Relaxed structures from a DFT study of an ordered monolayer of the phosphonic acid C18H39O3P (R-PO(OH)2 → RPO3H* + ½ H2, R = octadecyl) on bare Ag(111)

They can include metastable forms, forms that only their symmetry keeps from distorting, and reference structures, such as a clean host or a free molecule. Many lattices were held, and may come from another functional. Learned potentials proposed many of the starting structures, and made any amorphous part.

A slab (16 Ag, 18 C, 38 H, 3 O and 1 P atoms), relaxed in rev-vdW-DF2 with the first 8 atoms held:
76
Lattice="-5.7651 0 0 0 -4.9927 0 0 0 54" pbc="T T F"
Ag -2.882 -3.328 1
Ag 0 -3.328 1
Ag -4.324 -0.832 1
Ag -1.441 -0.832 1
Ag -4.324 -4.161 3.354
Ag -1.441 -4.161 3.354
Ag -2.883 -1.664 3.354
Ag 0 -1.664 3.354
Ag -2.883 -4.979 5.729
Ag -0.005 -4.987 5.715
Ag -4.321 -2.47 5.727
Ag -1.434 -2.488 5.722
Ag -0.007 -3.288 8.01
Ag -2.881 -3.317 8.063
Ag -4.333 -0.824 8.084
Ag -1.489 -0.839 8.062
O -5.039 -4.288 9.986
O -1.145 -1.05 10.373
H -1.281 -2.668 10.832
P -0.435 -4.775 10.87
O -1.547 -3.631 10.994
H -4.609 -1.964 11.887
H -3.5 -0.616 12.144
C -5.577 -0.113 12.529
C -4.403 -1.105 12.555
H -5.294 -4.145 12.994
H -0.668 -0.507 13.107
H -3.089 -3.412 13.393
H -2.038 -2.069 13.82
C -4.153 -1.611 13.977
C -2.977 -2.579 14.112
H -5.073 -2.112 14.341
H -4 -0.748 14.654
H -1.775 -4.93 14.999
H -0.727 -3.581 15.447
C -2.843 -3.128 15.533
C -1.673 -4.093 15.715
H -3.785 -3.642 15.812
H -2.742 -2.287 16.247
H -0.466 -1.448 16.566
C -1.559 -4.658 17.13
H -5.204 -0.098 17.057
C -0.382 -0.626 17.303
H -2.5 -0.189 17.39
H -1.468 -3.827 17.856
H -4.935 -2.986 18.134
H -3.919 -1.636 18.645
C -0.277 -1.216 18.709
C -4.861 -2.171 18.88
H -1.218 -1.749 18.951
H -0.199 -0.396 19.449
H -3.649 -4.537 19.713
H -2.641 -3.185 20.235
C -4.765 -2.77 20.282
C -3.583 -3.723 20.46
H -5.707 -3.308 20.513
H -4.697 -1.955 21.028
H -2.368 -1.093 21.308
H -1.372 -4.727 21.835
C -3.498 -4.323 21.863
H -4.439 -4.864 22.084
C -2.313 -0.277 22.054
H -3.44 -3.506 22.608
H -1.098 -2.636 22.919
H -0.109 -1.267 23.433
C -2.237 -0.874 23.459
C -1.046 -1.812 23.658
H -3.176 -1.422 23.672
H -2.189 -0.057 24.203
H -5.542 -4.152 24.523
H -4.578 -2.779 25.107
C -0.96 -2.4 25.067
C -5.524 -3.326 25.253
H -1.895 -2.95 25.288
H -0.913 -1.575 25.802
H -5.501 -3.769 26.262

A slab (16 Ag, 18 C, 38 H, 3 O and 1 P atoms), relaxed in rev-vdW-DF2 with the first 8 atoms held:
76
Lattice="-5.7651 0 0 0 -4.9927 0 0 0 54" pbc="T T F"
Ag -2.882 -3.328 1
Ag 0 -3.328 1
Ag -4.324 -0.832 1
Ag -1.441 -0.832 1
Ag -4.324 -4.161 3.354
Ag -1.441 -4.161 3.354
Ag -2.883 -1.664 3.354
Ag 0 -1.664 3.354
Ag -5.762 -4.976 5.719
Ag -2.877 -4.978 5.737
Ag -4.319 -2.48 5.725
Ag -1.443 -2.491 5.713
Ag -5.757 -3.374 8.039
Ag -1.477 -0.795 8.021
Ag -2.911 -3.322 8.094
Ag -4.313 -0.821 8.076
O -0.442 -1.947 9.801
O -2.512 -3.243 10.61
H -2.301 -4.223 10.857
P -1.481 -2.047 10.953
O -2.279 -0.778 11.146
H -4.793 -1.041 12.022
H -5.724 -3.44 12.124
C -0.543 -2.547 12.415
C -5.375 -1.421 12.882
H -1.245 -2.851 13.212
H -0.223 -0.58 13.257
H -3.752 -2.672 13.562
H -2.995 -0.271 13.612
C -4.397 -1.868 13.968
C -3.53 -0.714 14.474
H -4.954 -2.316 14.815
H -4.187 -4.91 14.875
H -1.154 -4.473 15.197
H -1.854 -1.909 15.158
C -2.523 -1.118 15.55
C -1.679 -4.94 16.054
H -3.06 -1.576 16.405
H -2.346 -4.157 16.463
H -5.741 -1.117 16.703
H -5.069 -3.677 16.776
C -0.652 -0.343 17.115
C -5.587 -4.16 17.63
H -0.496 -3.389 18.05
H -1.175 -0.821 17.968
H -3.875 -0.333 18.26
H -3.209 -2.894 18.352
C -4.552 -4.558 18.682
C -3.724 -3.383 19.202
H -5.068 -0.054 19.533
H -4.4 -2.616 19.627
H -2.012 -4.552 19.827
H -1.341 -2.123 19.929
C -2.689 -3.786 20.253
C -1.859 -2.613 20.777
H -3.204 -4.277 21.102
H -2.535 -1.846 21.203
H -0.152 -3.79 21.4
H -5.22 -1.378 21.522
C -0.828 -3.023 21.828
C -5.76 -1.857 22.362
H -1.348 -3.517 22.672
H -0.669 -1.08 22.771
H -4.095 -3.068 23.021
H -3.365 -0.647 23.118
C -4.753 -2.279 23.433
C -3.892 -1.133 23.964
H -5.295 -2.748 24.279
H -4.542 -0.353 24.406
H -2.22 -2.367 24.55
H -1.444 -4.946 24.714
C -2.862 -1.588 25
C -1.992 -0.45 25.533
H -3.389 -2.078 25.841
H -2.604 -4.674 26.032
H -1.247 -0.814 26.258

A slab (16 Ag, 18 C, 38 H, 3 O and 1 P atoms), relaxed in rev-vdW-DF2 with the first 8 atoms held:
76
Lattice="-5.7651 0 0 0 -4.9927 0 0 0 54" pbc="T T F"
Ag -2.882 -3.328 1
Ag 0 -3.328 1
Ag -4.324 -0.832 1
Ag -1.441 -0.832 1
Ag -4.324 -4.161 3.354
Ag -1.441 -4.161 3.354
Ag -2.883 -1.664 3.354
Ag 0 -1.664 3.354
Ag -5.76 -4.968 5.718
Ag -2.872 -4.974 5.726
Ag -4.311 -2.482 5.733
Ag -1.442 -2.49 5.718
Ag -1.466 -0.785 7.998
Ag -5.756 -3.337 8.061
Ag -2.916 -3.329 8.115
Ag -4.316 -0.817 8.052
O -0.6 -1.826 9.868
O -2.423 -3.566 10.468
P -1.641 -2.32 10.899
H -2.459 -0.197 10.942
O -2.687 -1.151 11.191
H -5.183 -0.972 12.07
H -0.04 -3.48 12.176
C -0.733 -2.654 12.422
C -5.712 -1.435 12.922
H -1.439 -3.03 13.184
H -0.65 -0.682 13.322
H -3.992 -2.562 13.567
H -3.379 -0.129 13.622
C -4.683 -1.807 13.989
C -3.877 -0.608 14.487
H -5.19 -2.295 14.845
H -4.563 -4.842 14.911
H -2.151 -1.754 15.117
H -1.49 -4.318 15.18
C -2.831 -0.986 15.535
C -2.006 -4.795 16.037
H -2.684 -4.022 16.449
H -3.335 -1.469 16.396
H -5.395 -3.519 16.746
H -0.294 -0.96 16.681
C -0.972 -0.188 17.094
C -0.147 -3.998 17.601
H -1.489 -0.666 17.949
H -0.825 -3.227 18.015
H -4.203 -0.168 18.243
H -3.53 -2.732 18.305
C -4.878 -4.387 18.657
C -4.048 -3.207 19.162
H -5.394 -4.864 19.514
H -4.723 -2.432 19.574
H -2.346 -4.379 19.805
H -1.657 -1.953 19.869
C -3.017 -3.6 20.218
C -2.179 -2.426 20.724
H -3.536 -4.074 21.075
H -2.848 -1.647 21.138
H -0.483 -3.608 21.366
H -5.532 -1.2 21.448
C -1.151 -2.829 21.781
C -0.311 -1.661 22.296
H -1.676 -3.305 22.633
H -0.979 -0.872 22.691
H -4.417 -2.868 22.977
H -3.675 -0.451 23.028
C -5.072 -2.069 23.374
C -4.206 -0.916 23.883
H -5.616 -2.52 24.228
H -4.854 -0.124 24.304
H -2.543 -2.144 24.505
H -1.748 -4.732 24.608
C -3.183 -1.351 24.933
C -2.309 -0.204 25.437
H -3.714 -1.815 25.784
H -2.918 -4.407 25.906
H -1.574 -0.55 26.182
